Relaxed structures from a DFT study of a regular O atom near the interface of amorphous HfO2 on amorphous In2O3

They can include metastable forms and reference structures, such as a clean host or a free molecule. Learned potentials proposed many of the starting structures, and made any amorphous part.

A reaction's end (HHf40In52O158, charge +1), relaxed in HSE06:
251
Lattice="11 0 0 0 11 0 0 0 26.2338" pbc="T T T"
O 10.877 9.464 0.022
O 7.725 3.867 0.104
Hf 7.742 8.113 0.249
Hf 5.97 5.323 0.255
O 9.565 7.101 0.259
O 0.077 4.528 0.41
O 5.832 9.368 0.359
In 1.935 5.614 0.46
O 4.133 6.251 0.536
O 1.053 0.811 0.598
In 9.859 0.214 0.655
O 7.734 0.917 0.81
O 2.753 3.603 1.035
O 2.718 9.646 1.102
In 4.129 8.174 1.251
In 5.731 0.308 1.452
In 0.782 2.89 1.47
O 3.767 1.177 1.632
O 6.823 6.822 1.576
O 8.683 9.347 1.661
O 9.937 1.937 1.948
In 10.826 8.228 1.864
O 1.653 7.138 1.995
In 7.969 2.774 2.094
H 4.617 5.353 2.2
O 5.352 4.716 2.27
In 2.096 0.096 2.471
O 6.063 2.09 2.624
In 4.091 2.928 2.777
O 0.999 4.691 2.945
O 8.264 4.605 3.126
O 0.258 10.058 3.074
O 1.398 1.918 3.325
O 4.29 7.525 3.289
O 5.743 10.239 3.309
In 7.616 9.287 3.387
In 6.672 5.948 3.512
In 10.168 5.285 3.657
O 10.108 7.381 3.701
In 2.36 6.392 3.785
In 10.299 1.411 3.976
O 8.243 1.943 4.109
O 3.463 4.473 4.195
O 7.284 7.632 4.461
O 2.718 10.522 4.523
In 6.345 0.955 4.616
O 4.362 1.992 4.698
In 1.553 3.584 4.718
O 10.416 3.37 4.797
In 4.275 9.018 4.803
O 7.951 10.461 5.014
In 0.842 9.548 5.053
O 2.282 7.982 5.241
O 6.415 5.042 5.428
In 8.312 3.555 5.524
O 1.246 5.563 5.588
O 10.756 0.419 5.703
O 9.249 5.463 5.683
In 9.021 7.49 5.668
In 4.806 3.737 5.828
In 3.226 0.844 6.165
O 6.691 2.418 6.228
O 5.124 10.711 6.178
O 1.838 2.506 6.452
O 10.411 8.858 6.461
O 4.67 7.942 6.596
In 9.041 10.504 6.715
In 2.613 6.703 6.983
In 10.752 4.919 7.07
O 4.181 5.226 7.22
In 6.022 6.356 7.176
O 7.627 7.854 7.183
O 9.642 3.083 7.441
O 4.227 2.361 7.468
In 0.351 1.558 7.556
O 1.914 10.878 7.625
In 6.015 1.371 7.876
In 5.74 9.346 7.865
O 1.58 4.996 8.148
O 7.426 10.77 8.084
O 10.096 6.451 8.324
O 10.161 0.075 8.414
In 2.972 3.591 8.563
O 7.28 5.146 8.607
O 1.698 7.667 8.554
In 0.408 9.254 8.619
O 4.724 10.957 8.996
In 8.286 7.158 9.086
O 5.944 7.665 9.092
In 8.696 3.469 9.349
O 1.524 2.142 9.377
In 2.686 0.327 9.606
O 6.631 2.374 9.6
In 0.716 6.046 9.725
O 9.58 8.855 9.694
O 10.459 4.332 9.945
In 8.629 10.785 10.007
O 4.056 4.197 10.173
In 6.043 4.472 10.176
O 1.398 9.953 10.438
O 9.321 1.787 10.63
In 5.611 0.786 10.849
O 6.689 9.986 10.827
In 0.355 2.888 11.087
O 7.928 7.297 11.167
In 5.681 7.991 11.155
O 3.641 1.1 11.32
O 7.832 4.249 11.298
O 3.575 7.429 11.278
O 0.461 7.155 11.441
O 1.658 4.748 11.519
O 5.737 5.889 11.717
In 9.69 8.264 11.806
In 3.651 5.415 11.942
In 1.995 8.587 11.879
O 9.034 10.275 12.069
In 8.273 2.578 12.423
O 6.743 1.17 12.487
O 0.985 1.615 12.733
In 7.671 5.861 12.719
O 10.227 3.682 12.846
In 3.075 2.182 13
In 0.225 5.509 12.952
O 4.394 3.711 13.11
O 5.808 8.691 13.17
In 7.188 10.247 13.218
In 10.487 0.009 13.321
O 0.186 9.065 13.28
O 9.498 6.787 13.384
O 3.093 9.108 13.557
O 9.266 1.577 14.007
O 7.165 3.481 14.147
O 1.535 4.008 14.247
O 3.976 6.101 14.162
O 3.65 1.019 14.598
Hf 0.11 2.68 14.592
O 6.729 6.02 14.552
O 0.781 6.494 14.716
Hf 4.499 8.116 14.7
O 8.715 9.29 14.681
Hf 5.375 4.347 14.781
In 2.231 10.46 14.837
O 6.88 0.367 15.14
O 0.496 0.575 15.121
Hf 10.427 8.046 15.106
Hf 2.411 5.536 15.511
Hf 7.917 2.231 15.595
O 9.655 3.657 15.628
O 1.164 8.875 15.715
O 6.145 8.432 15.825
O 3.568 3.888 15.92
O 3.839 9.783 16.088
Hf 4.917 0.641 16.194
O 5.88 2.623 16.25
O 9.227 6.556 16.256
O 3.312 7.223 16.314
Hf 7.144 6.858 16.407
Hf 8.07 10.092 16.471
O 9.11 0.857 16.594
O 0.851 2.473 16.604
O 5.692 5.386 16.669
O 10.027 9.413 16.915
Hf 9.385 4.758 17.266
Hf 0.045 0.795 17.403
O 8.017 3.267 17.444
O 1.716 5.089 17.363
Hf 2.245 8.558 17.359
O 6.255 10.741 17.474
O 3.626 1.208 17.606
Hf 2.543 3.149 17.626
O 7.812 8.401 17.756
O 1.493 10.449 17.862
Hf 6.214 4.014 17.966
O 0.65 7.512 18.133
O 7.635 5.643 18.208
O 4.365 3.501 18.53
O 10.581 4.473 18.791
Hf 9.905 8.645 18.81
O 1.452 1.693 18.947
O 8.473 10.383 18.873
O 10.044 1.572 19.069
Hf 6.569 9.698 19.119
O 3.122 9.042 19.193
Hf 2.864 0.18 19.331
Hf 1.179 5.839 19.352
O 5.822 7.876 19.384
O 2.082 3.905 19.626
O 3.146 6.213 19.612
O 4.912 10.758 19.813
O 9.06 7.191 19.891
O 6.128 4.491 20.035
Hf 0.205 2.945 20.141
Hf 7.149 6.407 20.163
O 10.518 9.911 20.253
Hf 8.909 0.618 20.471
Hf 4.052 3.789 20.488
Hf 4.003 7.675 20.476
O 7.189 1.842 20.621
O 3.659 1.766 20.703
O 0.503 7.416 20.651
O 7.111 10.314 21.097
O 0.249 4.909 21.195
O 1.966 10.769 21.236
O 8.386 5.155 21.305
Hf 5.504 0.879 21.353
O 9.569 2.488 21.386
O 5.458 6.607 21.44
Hf 0.846 9.104 21.71
Hf 9.89 6.538 21.835
Hf 7.406 3.524 21.871
O 1.075 2.476 22.019
O 3.134 4.714 22.014
O 7.784 7.605 21.984
O 2.793 8.107 22.019
O 5.319 2.933 22.092
O 9.308 0.121 22.409
O 10.02 8.516 22.636
O 4.384 0.075 22.775
Hf 2.462 1.079 22.838
Hf 8.036 9.551 22.916
Hf 1.284 4.446 23.022
O 6.431 4.795 23.247
O 0.697 6.476 23.18
Hf 10.216 1.796 23.322
Hf 6.391 6.834 23.289
O 8.127 2.735 23.549
Hf 4.404 4.389 23.635
O 6.103 8.841 23.575
O 0.81 0.612 23.845
O 1.163 9.046 23.812
O 6.948 0.176 23.855
O 2.993 2.807 23.855
O 9.3 6.254 23.907
O 4.485 6.444 23.86
O 10.709 3.671 24.016
Hf 2.605 7.316 23.961
O 2.485 5.21 24.534
Hf 5.044 10.288 24.564
Hf 10.492 7.857 24.67
O 8.597 8.943 24.802
O 3.145 0.405 24.861
O 3.531 8.884 24.953
O 9.393 1.212 25.116
Hf 7.417 1.691 25.122
O 6.863 6.641 25.308
In 9.464 4.809 25.413
O 5.029 3.822 25.498
Hf 1.764 10.095 25.549
O 1.309 7.349 25.6
O 5.465 1.082 25.673
In 3.579 2.202 25.902
